Relaxed surfaces of Cu8HfTa7O24 (P2)

Miller indices refer to the conventional cell with roughly a = 9.6 Å, b = 8.6 Å, c = 6.8 Å, beta = 90.3°. A slab's termination, or an adsorbate's site, needn't be the most stable one. Unless it was free, the lattice is the bulk crystal's, which may come from another functional.

A (110) slab (16 Cu, 2 Hf, 48 O and 14 Ta atoms, net moment 1.9 μB), relaxed in r2SCAN with the first 36 atoms held:
80
Lattice="6.7344 0 0 0.1339 12.8587 0 0 0 27.01" pbc="T T F"
O 0.216 8.629 11.419
O 0.158 2.33 11.484
O 1.695 6.152 11.824
Ta 1.937 8.238 11.842
O 1.695 12.68 11.788
Ta 1.85 1.796 11.85
Cu 5.39 1.592 12.127
O 2.697 3.548 12.147
Cu 5.452 7.925 12.072
Ta 3.434 5.262 12.174
O 2.67 9.934 12.16
Hf 3.501 11.715 12.201
Cu 0.067 5.516 12.457
Cu 0.134 11.981 12.497
O 3.822 7.336 12.648
O 3.762 0.964 12.676
O 5.173 4.819 13.023
O 5.307 11.202 13.117
O 1.623 1.63 13.901
O 1.694 8.006 13.893
O 3.047 5.513 14.287
O 3.106 11.964 14.347
Cu 6.801 7.293 14.433
Cu 6.734 0.909 14.484
Ta 3.367 1.152 14.754
O 4.126 2.867 14.792
Cu 1.416 4.878 14.812
Ta 3.434 7.584 14.756
O 4.19 9.297 14.819
Cu 1.478 11.352 14.914
O 5.111 0.253 15.139
Ta 4.931 4.616 15.099
O 5.174 6.681 15.086
Ta 5.019 11.055 15.087
O 6.652 4.154 15.443
O 6.711 10.635 15.58
O 1.401 2.095 7.417
O 1.457 8.513 7.419
Cu 6.497 1.428 7.765
Cu 6.553 7.852 7.767
O 2.754 6.174 7.854
O 2.82 12.623 7.891
O 3.76 3.535 8.003
Cu 1.054 5.562 7.993
O 4.845 7.242 8.047
O 3.809 9.954 8.02
Cu 1.119 12.003 7.968
O 4.783 0.838 8.051
O 6.224 11.325 8.1
O 6.157 4.903 8.213
Ta 3.053 8.202 8.247
Ta 2.992 1.778 8.257
Ta 4.405 5.261 8.53
Ta 4.49 11.69 8.521
O 2.664 1.773 10.071
O 2.735 8.125 10.058
O 4.17 5.335 10.399
O 4.333 11.753 10.358
O 2.633 1.106 16.522
O 2.676 7.52 16.508
O 4.19 4.699 16.832
O 4.152 11.103 16.856
Ta 2.37 1.156 18.396
Ta 2.429 7.596 18.385
O 0.597 1.488 18.638
Hf 3.819 4.649 18.746
O 0.674 8.025 18.711
Ta 3.848 11.062 18.671
Cu 5.725 0.808 18.884
O 1.957 5.698 18.878
O 3.056 9.335 18.932
O 2.06 12.02 18.91
O 4.032 0.2 19.041
O 3.008 2.807 18.982
Cu 5.806 7.324 18.954
O 4.098 6.765 19.058
Cu 0.35 11.41 19.149
Cu 0.267 5.12 19.226
O 5.456 10.715 19.478
O 5.473 4.359 19.653

A (111) slab (24 Cu, 3 Hf, 72 O and 21 Ta atoms, net moment 3 μB), relaxed in r2SCAN with the first 48 atoms held:
120
Lattice="10.9215 0 0 4.2351 10.9844 0 0 0 29.559" pbc="T T F"
O 1.873 0.048 12.14
Cu 3.374 3.883 12.131
O 9.41 5.582 12.115
Cu 10.866 9.376 12.06
O 2.361 2.53 12.829
Cu 8.377 4.244 12.809
O 9.888 8.017 12.791
Cu 5.115 9.672 12.852
O 7.471 7.332 13.333
Ta 3.433 0.782 13.382
O 10.804 1.887 13.447
O 7.442 2.832 13.355
Ta 11.013 6.273 13.383
O 4.2 8.234 13.408
O 11.485 4.546 13.935
O 8.125 10.028 13.917
Cu 6.502 5.907 14.031
Cu 9.888 0.399 14.06
O 4.825 1.807 14.108
O 12.418 7.277 14.112
O 13.113 9.931 14.609
Ta 1.136 2.825 14.685
O 5.463 4.509 14.681
Ta 8.729 8.338 14.68
Ta 6.423 2.648 14.845
O 9.658 6.484 14.822
Ta 14.012 8.163 14.838
O 2.109 1.007 14.864
O 2.755 3.692 15.395
O 10.26 9.119 15.43
Cu 8.595 5.1 15.457
Cu 5.306 10.572 15.494
O 7.05 1.036 15.567
O 3.663 6.451 15.622
Ta 4.127 4.717 16.134
O 7.626 8.186 16.113
O 11.081 2.703 16.206
O 7.651 3.671 16.174
O 4.343 9.122 16.177
Hf 11.734 10.199 16.154
Cu 10.143 1.273 16.746
O 5.257 2.972 16.73
Cu 6.714 6.766 16.675
O 12.877 8.423 16.755
Cu 4.225 1.634 17.424
O 5.735 5.407 17.406
O 13.365 10.905 17.444
Cu 11.883 7.063 17.467
O 6.959 2.649 8.097
O 14.14 8.788 8.349
Cu 5.71 1.369 8.536
Cu 12.941 7.365 8.634
O 4.415 0.129 8.862
O 11.862 5.884 8.874
O 9.085 4.62 9.234
O 4.098 4.851 9.3
O 5.917 10.015 9.285
O 11.648 10.364 9.32
Ta 7.721 3.374 9.568
Cu 3.222 3.271 9.686
Cu 10.774 8.754 9.657
Ta 4.238 9.258 9.767
O 2.268 1.688 10.063
O 9.752 7.224 10.123
Ta 10.684 5.359 10.151
Ta 7.416 10.887 10.155
O 4.751 7.543 10.315
O 10.523 0.331 10.448
O 8.522 1.968 10.445
Ta 5.134 5.664 10.593
Ta 8.466 0.014 10.689
O 6.263 3.87 10.687
O 7.033 6.308 10.656
O 11.174 3.605 10.766
O 7.892 9.118 10.964
Cu 5.248 2.321 11.072
O 13.682 9.29 11.105
Cu 12.731 7.743 11.235
Hf 0.731 1.79 11.462
Ta 8.32 7.375 11.496
O 4.33 0.78 11.611
O 11.861 6.171 11.605
O 7.47 0.022 12.204
O 4.349 5.434 12.203
O 10.94 5.5 17.345
O 3.304 0.063 17.388
O 3.291 4.728 17.921
Ta 6.855 3.656 18.024
Ta 14.434 9.125 18.024
O 10.859 10.303 18.029
Cu 2.313 3.228 18.414
Cu 9.948 8.752 18.438
O 3.989 7.395 18.616
O 7.396 1.951 18.653
O 8.933 7.216 18.687
O 1.244 1.709 18.769
O 8.073 4.831 18.806
O 4.805 10.221 18.794
Ta 10.005 5.537 18.894
Ta 6.672 10.96 18.98
Ta 7.874 0.15 19.36
O 5.431 3.795 19.402
Ta 4.527 5.648 19.377
O 13.032 9.298 19.438
O 10.196 3.684 19.482
O 7.053 9.225 19.576
Cu 4.322 2.363 19.856
Cu 11.969 7.806 19.884
Ta 10.888 2.129 20.109
O 11.073 6.246 20.221
Hf 7.619 7.513 20.183
O 3.377 0.886 20.295
O 9.453 0.924 20.296
O 5.971 6.381 20.34
O 3.31 5.247 20.658
O 10.997 10.746 20.731
Cu 2.167 3.896 21.061
Cu 9.937 9.298 21.102
O 11.86 2.607 21.564
O 8.787 7.992 21.587

A (010) slab (16 Cu, 2 Hf, 48 O and 14 Ta atoms, net moment 1.3 μB), relaxed in r2SCAN with the first 50 atoms held:
80
Lattice="6.7344 0 0 0.1339 9.5613 0 0 0 33.7688" pbc="T T F"
O 4.199 1.296 11.807
O 5.174 3.889 11.806
O 1.694 5.672 11.806
O 2.67 8.265 11.807
Ta 3.434 4.781 12.165
Hf 3.367 0 13.028
Cu 0 0 13.425
O 1.562 0.994 13.366
O 2.678 3.548 13.357
O 4.19 6.013 13.357
O 5.307 8.568 13.366
Ta 1.85 2.42 14.733
Ta 5.019 7.141 14.733
O 3.762 1.25 14.79
Cu 5.39 2.084 14.802
O 0.158 3.062 14.818
O 6.711 6.499 14.818
Cu 1.478 7.478 14.802
O 3.106 8.311 14.79
Cu 0 0 16.098
O 1.623 0.926 16.146
O 2.697 3.524 16.125
O 4.171 6.037 16.125
O 5.245 8.636 16.146
Ta 3.367 0 16.461
Ta 3.434 4.781 17.291
O 4.126 1.25 17.636
O 5.173 3.884 17.626
O 1.695 5.678 17.626
O 2.743 8.311 17.636
Cu 0.067 4.781 17.671
O 6.652 1.771 18.981
Ta 4.931 2.345 19.034
Cu 1.416 2.732 18.995
O 3.047 3.554 19.03
O 3.822 6.007 19.03
Cu 5.452 6.83 18.995
Ta 1.937 7.217 19.034
O 0.216 7.79 18.981
Cu 0.067 4.781 20.328
O 4.199 1.296 20.405
O 5.174 3.889 20.404
O 1.694 5.672 20.404
O 2.67 8.265 20.405
Ta 3.434 4.781 20.763
Hf 3.367 0 21.626
O 1.562 0.994 21.964
O 2.678 3.548 21.955
O 4.19 6.013 21.955
O 5.307 8.568 21.964
Cu 0 0 6.86
O 1.819 0.234 6.867
O 5.049 9.327 6.867
Ta 3.367 0 7.81
O 3.73 1.462 8.947
O 3.138 8.1 8.947
O 6.323 2.443 9.834
O 0.545 7.118 9.834
Cu 1.249 3.026 10.19
Cu 5.62 6.535 10.19
Ta 4.576 2.42 10.411
Ta 2.292 7.142 10.411
O 2.985 3.552 10.512
O 3.884 6.009 10.512
Cu 0.067 4.781 11.722
Cu 0 0 22.045
O 3.782 1.263 23.337
Ta 2.191 2.361 23.344
Ta 4.678 7.2 23.344
O 3.086 8.299 23.337
Cu 5.533 1.748 23.658
Cu 1.335 7.813 23.658
O 0.47 2.34 24.004
O 6.399 7.222 24.004
O 3.024 3.353 24.807
O 3.845 6.209 24.807
Ta 3.434 4.781 25.958
O 4.988 4.515 26.894
Cu 0.067 4.781 26.897
O 1.881 5.046 26.894

A (001) slab (16 Cu, 2 Hf, 48 O and 14 Ta atoms, net moment 0.7 μB), relaxed in r2SCAN with the first 24 atoms held:
80
Lattice="8.5981 0 0 0 9.5623 0 0 0 28.4675" pbc="T T F"
Ta 8.593 2.352 12.418
Ta 4.296 7.149 12.398
O 1.408 0.854 12.624
O 2.887 5.606 12.618
O 5.666 5.601 12.619
O 7.226 0.921 12.686
Cu 4.257 2.657 12.856
Cu 0.064 7.404 12.86
O 0.079 2.97 14.119
O 4.243 7.698 14.127
Cu 2.932 4.687 14.234
Cu 5.59 4.687 14.234
Cu 1.36 9.468 14.234
Cu 7.285 9.468 14.234
O 4.243 1.676 14.341
O 0.079 6.404 14.349
Cu 0.064 1.97 15.607
Cu 4.257 6.717 15.611
O 2.887 3.767 15.849
O 5.666 3.773 15.848
O 1.408 8.52 15.844
O 7.226 8.453 15.781
Ta 8.593 7.022 16.049
Ta 4.296 2.225 16.07
O 3.891 1.476 7.72
O 0.348 6.207 7.723
Cu 2.76 0.069 8.118
Cu 1.513 4.835 8.12
O 7.378 8.502 9.028
O 2.623 3.691 9.108
O 5.543 3.822 9.123
O 1.692 8.44 9.113
Ta 4.344 2.304 9.283
Ta 8.566 7.089 9.275
Cu 1.13 2.488 9.367
Cu 3.209 7.26 9.382
O 5.695 1.212 9.946
O 7.192 5.945 10.06
O 0.135 1.225 10.417
O 3.018 1.229 10.397
O 1.303 6.003 10.397
O 4.212 5.992 10.428
Ta 5.994 4.712 10.781
Hf 6.928 9.489 10.769
Ta 2.562 4.745 10.931
Ta 1.735 9.536 10.928
O 4.258 3.514 11.239
O 0.082 8.276 11.241
O 7.229 3.5 11.556
O 5.627 8.242 11.622
O 1.44 3.443 11.691
O 2.834 8.23 11.729
O 5.724 1.19 16.688
O 7.183 5.878 16.735
O 2.918 1.088 16.918
O 1.379 5.884 16.932
O 0.014 1.098 17.206
O 4.335 5.819 17.199
Ta 6.032 4.622 17.539
Hf 6.875 9.402 17.547
Ta 2.602 4.675 17.683
Ta 1.674 9.441 17.684
O 4.388 3.372 18.045
O 7.322 3.356 18.037
O 5.508 8.056 17.999
O 8.566 8.128 18.034
O 1.432 3.415 18.431
O 2.845 8.214 18.475
Cu 5.411 2.118 19.073
Cu 7.508 6.894 19.059
Ta 0.033 2.293 19.166
Ta 4.283 7.112 19.153
O 3.064 5.6 19.32
O 5.977 5.701 19.338
O 1.244 0.816 19.352
O 6.933 0.984 19.408
Cu 7.109 4.568 20.317
Cu 5.843 9.333 20.318
O 8.287 3.198 20.707
O 4.686 7.952 20.72
